Relaxed point defects in BiTe9Al5Mg3 (P1)

Each is one defect in a periodic cell, named by the atoms that it adds and removes. Nearby atoms may have rearranged, and its site needn't be the most stable one. Unless it was free, the lattice is the bulk crystal's, which may come from another functional.

Br in place of one Te atom (Al15Bi3BrMg9Te26, charge -1), relaxed in r2SCAN+rVV10:
54
Lattice="-0.0408 6.8153 -9.2007 9.9943 8.3396 0.0522 2.5236 -9.9439 -9.2631" pbc="T T T"
Bi 12.468 5.168 -18.334
Al 3.788 -1.105 -17.123
Te 7.519 2.377 -16.544
Mg 7.384 -0.011 -15.244
Te 2.551 -0.755 -14.781
Te 11.111 3.227 -14.696
Mg 2.678 -3.225 -13.325
Al 11.367 1.023 -13.267
Al 3.864 1.079 -13.32
Mg 5.753 5.111 -13.194
Br 7.732 3.629 -13.048
Te 5.199 -4.043 -12.914
Te 6.284 0.329 -12.703
Te 8.807 8.998 -12.717
Al 7.936 6.494 -11.936
Al 6.057 -2.067 -11.627
Te 2.327 1.445 -11.208
Te 10.88 5.767 -11.195
Te 8.687 -2.646 -11.102
Te 9.873 1.402 -11.127
Te 3.74 5.742 -11.124
Al 2.303 -0.797 -9.819
Al 9.974 -0.781 -9.674
Al 4.937 7.642 -9.661
Mg 3.672 3.334 -9.611
Mg 11.16 3.417 -9.634
Te 3.868 -5.707 -9.318
Te 6.396 2.664 -9.311
Bi 4.878 -1.607 -9.181
Te 8.89 10.966 -9.244
Bi 7.467 6.801 -9.135
Al 6.293 0.429 -7.946
Al 8.79 8.772 -7.808
Al 5.042 -3.963 -7.708
Al 7.491 4.461 -7.679
Al 9.995 12.733 -7.622
Te 1.199 -0.572 -7.424
Te 8.682 -0.568 -7.368
Te 3.647 7.838 -7.359
Te 2.511 3.96 -7.205
Te 10.009 4.013 -7.22
Mg 2.433 1.491 -6.037
Mg 9.867 1.584 -6.021
Te 5.148 0.693 -5.554
Te 6.047 4.871 -5.509
Te 7.566 9.132 -5.457
Te 3.846 -3.447 -5.417
Al 6.384 2.636 -4.152
Mg 7.748 6.633 -4.118
Te 10.282 5.927 -3.625
Te 1.319 1.986 -3.509
Al 1.165 -0.43 -2.409
Te 4.845 2.965 -2.012
Mg 6.216 4.816 -0.439

Br in place of one Te atom (Al15Bi3BrMg9Te26, atomic moments summing to 0.4 μB), loosely relaxed in r2SCAN+rVV10:
54
Lattice="-0.0408 6.8153 -9.2007 9.9943 8.3396 0.0522 2.5236 -9.9439 -9.2631" pbc="T T T"
Bi 12.444 5.175 -18.352
Al 3.809 -1.125 -17.143
Te 7.518 2.402 -16.458
Mg 7.381 -0.045 -15.264
Te 2.57 -0.784 -14.797
Te 11.102 3.223 -14.707
Mg 2.702 -3.25 -13.361
Al 11.364 1.017 -13.288
Al 3.849 1.057 -13.322
Mg 5.429 5.14 -13.25
Br 7.814 4.267 -12.993
Te 5.237 -3.996 -12.926
Te 8.811 8.817 -12.754
Te 6.301 0.409 -12.727
Al 8.183 6.426 -11.729
Al 6.091 -2.01 -11.644
Te 2.314 1.445 -11.214
Te 9.843 1.445 -11.171
Te 10.943 5.743 -11.161
Te 8.693 -2.642 -11.116
Te 3.689 5.731 -11.085
Al 2.331 -0.768 -9.793
Al 9.96 -0.751 -9.722
Al 4.924 7.642 -9.678
Mg 3.648 3.309 -9.576
Mg 11.192 3.363 -9.609
Te 3.909 -5.726 -9.343
Te 6.382 2.651 -9.314
Te 8.881 10.959 -9.276
Bi 4.891 -1.614 -9.196
Bi 7.429 6.755 -9.085
Al 6.301 0.407 -7.958
Al 8.807 8.772 -7.83
Al 5.051 -3.973 -7.726
Al 7.503 4.39 -7.653
Al 9.974 12.731 -7.647
Te 1.198 -0.591 -7.417
Te 8.688 -0.585 -7.414
Te 3.658 7.802 -7.365
Te 2.485 3.967 -7.185
Te 10.026 3.99 -7.207
Mg 9.905 1.529 -6.079
Mg 2.398 1.493 -6.03
Te 5.145 0.704 -5.556
Te 3.776 -3.487 -5.459
Te 6.074 4.812 -5.486
Te 7.569 9.119 -5.483
Al 6.38 2.594 -4.097
Mg 7.747 6.625 -4.133
Te 10.276 5.896 -3.653
Te 1.309 1.979 -3.5
Al 1.112 -0.446 -2.426
Te 4.85 2.985 -1.978
Mg 6.21 4.855 -0.379

Br in place of one Te atom (Al15Bi3BrMg9Te26, charge -3), relaxed in r2SCAN+rVV10:
54
Lattice="-0.0408 6.8153 -9.2007 9.9943 8.3396 0.0522 2.5236 -9.9439 -9.2631" pbc="T T T"
Al 3.668 -1.142 -17.34
Te 7.435 2.356 -16.389
Mg 6.902 -0.088 -15.291
Te 2.56 -0.853 -14.855
Te 11.135 3.028 -14.758
Mg 2.667 -3.395 -13.464
Al 3.747 1.032 -13.326
Mg 5.29 5.098 -13.203
Te 5.255 -3.941 -12.942
Te 7.866 4.492 -12.808
Te 6.205 0.472 -12.674
Te 8.816 8.807 -12.67
Al 6.103 -1.982 -11.622
Te 9.956 1.39 -11.385
Al 8.571 6.461 -11.372
Te 2.294 1.514 -11.186
Te 8.665 -2.64 -11.07
Te 3.682 5.797 -11.081
Te 11.214 5.777 -11.076
Al 9.918 -0.636 -9.767
Al 2.481 -0.671 -9.731
Mg 11.073 3.258 -9.703
Mg 3.771 3.433 -9.66
Al 5.055 7.535 -9.675
Te 3.844 -5.653 -9.377
Te 6.455 2.659 -9.286
Te 8.903 10.931 -9.193
Bi 4.998 -1.542 -9.145
Bi 7.634 7.047 -8.814
Al 6.376 0.475 -7.858
Al 4.988 -3.939 -7.727
Al 7.547 4.506 -7.694
Al 9.98 12.843 -7.739
Te 3.474 7.764 -7.516
Te 1.373 -0.62 -7.383
Te 8.716 -0.607 -7.401
Te 2.488 3.946 -7.292
Te 10.047 3.902 -7.238
Al 9.214 9.349 -7.023
Mg 2.453 1.532 -5.99
Mg 9.883 1.482 -6.006
Br 6.581 8.741 -5.581
Te 3.656 -3.524 -5.484
Te 5.175 0.743 -5.506
Te 6.166 4.832 -5.452
Al 9.156 10.333 -4.478
Al 6.409 2.637 -4.051
Mg 7.736 6.887 -4.147
Te 10.25 5.953 -3.742
Te 1.649 2.16 -3.476
Al 10.048 8.389 -3.012
Te 4.962 2.994 -1.88
Mg 6.269 4.879 -0.283
Bi 9.896 8.32 -0.147

Br in place of one Te atom (Al15Bi3BrMg9Te26, charge -2, atomic moments summing to 0.4 μB), loosely relaxed in r2SCAN+rVV10:
54
Lattice="-0.0408 6.8153 -9.2007 9.9943 8.3396 0.0522 2.5236 -9.9439 -9.2631" pbc="T T T"
Al 3.716 -1.106 -17.258
Te 7.412 2.302 -16.34
Mg 6.938 -0.145 -15.221
Te 2.546 -0.782 -14.84
Te 11.163 3.321 -14.769
Mg 2.732 -3.225 -13.398
Mg 5.26 5.044 -13.355
Al 3.734 1.055 -13.289
Te 5.279 -3.95 -12.98
Te 7.806 4.414 -12.862
Te 8.795 8.76 -12.688
Te 6.169 0.441 -12.637
Al 6.065 -2.014 -11.591
Te 10.039 1.238 -11.618
Al 8.467 6.397 -11.411
Te 2.22 1.503 -11.184
Te 3.654 5.733 -11.121
Te 11.15 5.772 -11.07
Te 8.616 -2.746 -10.99
Al 9.953 -0.719 -9.891
Mg 11.093 3.181 -9.838
Al 2.389 -0.669 -9.687
Al 5.038 7.561 -9.688
Mg 3.683 3.323 -9.614
Te 3.864 -5.685 -9.394
Te 6.395 2.606 -9.372
Mg 6.222 11.601 -9.404
Bi 12.443 -1.616 -9.257
Bi 4.916 -1.592 -9.143
Te 8.897 10.916 -9.08
Bi 7.583 7.02 -8.844
Al 6.346 0.425 -7.941
Al 7.502 4.456 -7.807
Al 4.972 -3.978 -7.716
Al 10.008 12.818 -7.696
Te 8.74 -0.587 -7.524
Te 3.509 7.738 -7.505
Te 10.009 3.849 -7.384
Te 1.301 -0.584 -7.346
Te 2.513 3.964 -7.23
Al 9.009 9.248 -6.902
Mg 2.451 1.51 -6.006
Mg 9.849 1.488 -6.043
Te 5.161 0.698 -5.557
Te 3.582 -3.551 -5.507
Te 6.107 4.688 -5.543
Br 6.564 8.67 -5.283
Al 9.212 10.752 -4.657
Al 6.393 2.552 -4.07
Mg 7.498 6.607 -4.086
Te 10.137 6.206 -3.835
Te 1.562 2.152 -3.453
Al 1.14 -0.26 -2.503
Te 4.934 2.979 -1.91

Br in place of one Te atom (Al15Bi3BrMg9Te26, charge +1), relaxed in HSE06:
54
Lattice="-0.0408 6.8153 -9.2007 9.9943 8.3396 0.0522 2.5236 -9.9439 -9.2631" pbc="T T T"
Bi 12.419 5.183 -18.355
Al 3.81 -1.136 -17.154
Te 7.497 2.435 -16.414
Mg 7.357 -0.036 -15.27
Te 2.567 -0.813 -14.806
Te 11.081 3.218 -14.711
Mg 2.773 -3.302 -13.443
Mg 5.156 5.133 -13.36
Al 3.839 1.014 -13.32
Al 11.357 0.998 -13.327
Te 5.297 -3.99 -12.926
Br 7.637 4.729 -12.752
Te 6.292 0.42 -12.731
Te 8.758 8.781 -12.73
Al 6.094 -1.989 -11.642
Al 8.621 6.511 -11.457
Te 9.831 1.443 -11.221
Te 2.297 1.451 -11.23
Te 8.686 -2.63 -11.115
Te 11.144 5.701 -11.101
Te 3.653 5.754 -11.07
Al 2.409 -0.705 -9.747
Al 9.947 -0.734 -9.745
Al 4.879 7.68 -9.694
Mg 3.622 3.314 -9.57
Mg 11.201 3.263 -9.572
Te 3.924 -5.749 -9.362
Te 6.352 2.636 -9.318
Te 8.852 10.98 -9.294
Bi 4.924 -1.617 -9.175
Bi 7.376 6.759 -9.054
Al 6.313 0.408 -7.946
Al 8.808 8.802 -7.859
Al 5.039 -3.998 -7.738
Al 7.502 4.335 -7.665
Al 9.946 12.74 -7.659
Te 1.175 -0.585 -7.431
Te 8.693 -0.578 -7.431
Te 3.659 7.796 -7.372
Te 2.454 3.995 -7.192
Te 10.015 3.972 -7.203
Mg 9.903 1.506 -6.068
Mg 2.335 1.526 -6.049
Te 5.089 0.737 -5.577
Te 3.681 -3.572 -5.513
Te 6.105 4.8 -5.49
Te 7.551 9.1 -5.522
Al 6.329 2.593 -4.09
Mg 7.76 6.628 -4.113
Te 10.298 5.917 -3.665
Te 1.29 1.991 -3.506
Al 1.079 -0.419 -2.429
Te 4.826 3.016 -1.976
Mg 6.185 4.891 -0.343

Br in place of one Te atom (Al15Bi3BrMg9Te26, atomic moments summing to 0.5 μB), relaxed in HSE06:
54
Lattice="-0.0408 6.8153 -9.2007 9.9943 8.3396 0.0522 2.5236 -9.9439 -9.2631" pbc="T T T"
Bi 12.422 5.196 -18.333
Al 3.819 -1.13 -17.128
Te 7.508 2.412 -16.429
Mg 7.375 -0.043 -15.255
Te 2.566 -0.823 -14.787
Te 11.105 3.241 -14.674
Mg 2.808 -3.293 -13.376
Mg 5.026 5.085 -13.412
Al 3.838 1.016 -13.325
Al 11.353 1.012 -13.302
Te 5.345 -3.981 -12.931
Br 7.309 4.312 -12.913
Te 6.293 0.419 -12.723
Te 8.765 8.846 -12.715
Al 8.576 6.335 -11.705
Al 6.107 -1.984 -11.619
Te 2.319 1.445 -11.216
Te 9.849 1.466 -11.184
Te 8.705 -2.608 -11.095
Te 11.218 5.73 -11.086
Te 3.639 5.777 -11.055
Al 2.455 -0.724 -9.74
Al 9.956 -0.709 -9.708
Al 4.931 7.681 -9.681
Mg 3.634 3.324 -9.58
Mg 11.231 3.33 -9.578
Te 3.931 -5.761 -9.357
Te 6.353 2.631 -9.292
Te 8.847 10.985 -9.264
Bi 7.437 6.749 -9.165
Bi 4.966 -1.602 -9.139
Al 6.341 0.419 -7.899
Al 8.79 8.769 -7.868
Al 5.049 -4.005 -7.737
Al 7.491 4.399 -7.69
Al 9.938 12.748 -7.64
Te 1.191 -0.563 -7.434
Te 8.731 -0.542 -7.38
Te 3.674 7.802 -7.372
Te 2.451 3.998 -7.2
Te 10.005 4.012 -7.227
Mg 2.352 1.533 -6.048
Mg 9.902 1.584 -6.029
Te 3.574 -3.623 -5.582
Te 5.097 0.756 -5.55
Te 6.096 4.836 -5.499
Te 7.568 9.113 -5.504
Al 6.361 2.635 -4.089
Mg 7.763 6.636 -4.112
Te 10.296 5.931 -3.626
Te 1.292 2.004 -3.505
Al 1.084 -0.396 -2.405
Te 4.828 3.019 -1.978
Mg 6.182 4.884 -0.361

Br in place of one Te atom (Al15Bi3BrMg9Te26, charge -1), relaxed in HSE06:
54
Lattice="-0.0408 6.8153 -9.2007 9.9943 8.3396 0.0522 2.5236 -9.9439 -9.2631" pbc="T T T"
Bi 12.464 5.168 -18.326
Al 3.786 -1.097 -17.121
Te 7.512 2.373 -16.555
Mg 7.374 -0.01 -15.253
Te 2.545 -0.76 -14.784
Te 11.141 3.215 -14.686
Mg 2.687 -3.222 -13.308
Al 11.379 1.008 -13.273
Al 3.872 1.064 -13.325
Mg 5.76 5.112 -13.185
Br 7.735 3.628 -13.056
Te 5.206 -4.043 -12.898
Te 6.29 0.334 -12.706
Te 8.813 8.983 -12.713
Al 7.914 6.505 -11.917
Al 6.052 -2.056 -11.625
Te 2.329 1.445 -11.225
Te 10.886 5.777 -11.182
Te 8.678 -2.645 -11.101
Te 9.881 1.402 -11.145
Te 3.728 5.753 -11.126
Al 2.312 -0.79 -9.826
Al 9.975 -0.777 -9.692
Al 4.937 7.642 -9.67
Mg 3.66 3.338 -9.614
Mg 11.156 3.418 -9.636
Te 3.861 -5.701 -9.315
Te 6.377 2.667 -9.293
Bi 4.878 -1.615 -9.173
Te 8.882 10.971 -9.243
Bi 7.463 6.809 -9.113
Al 6.29 0.429 -7.943
Al 8.794 8.783 -7.806
Al 5.036 -3.972 -7.696
Al 7.49 4.457 -7.674
Al 9.998 12.725 -7.621
Te 1.196 -0.573 -7.441
Te 8.685 -0.555 -7.396
Te 3.642 7.845 -7.378
Te 2.511 3.96 -7.202
Te 10.003 4.018 -7.225
Mg 2.423 1.488 -6.044
Mg 9.858 1.588 -6.028
Te 5.15 0.7 -5.554
Te 6.06 4.859 -5.503
Te 7.562 9.13 -5.46
Te 3.856 -3.459 -5.399
Al 6.399 2.628 -4.153
Mg 7.755 6.631 -4.109
Te 10.287 5.923 -3.611
Te 1.328 1.986 -3.508
Al 1.155 -0.424 -2.407
Te 4.851 2.954 -2.029
Mg 6.21 4.811 -0.443
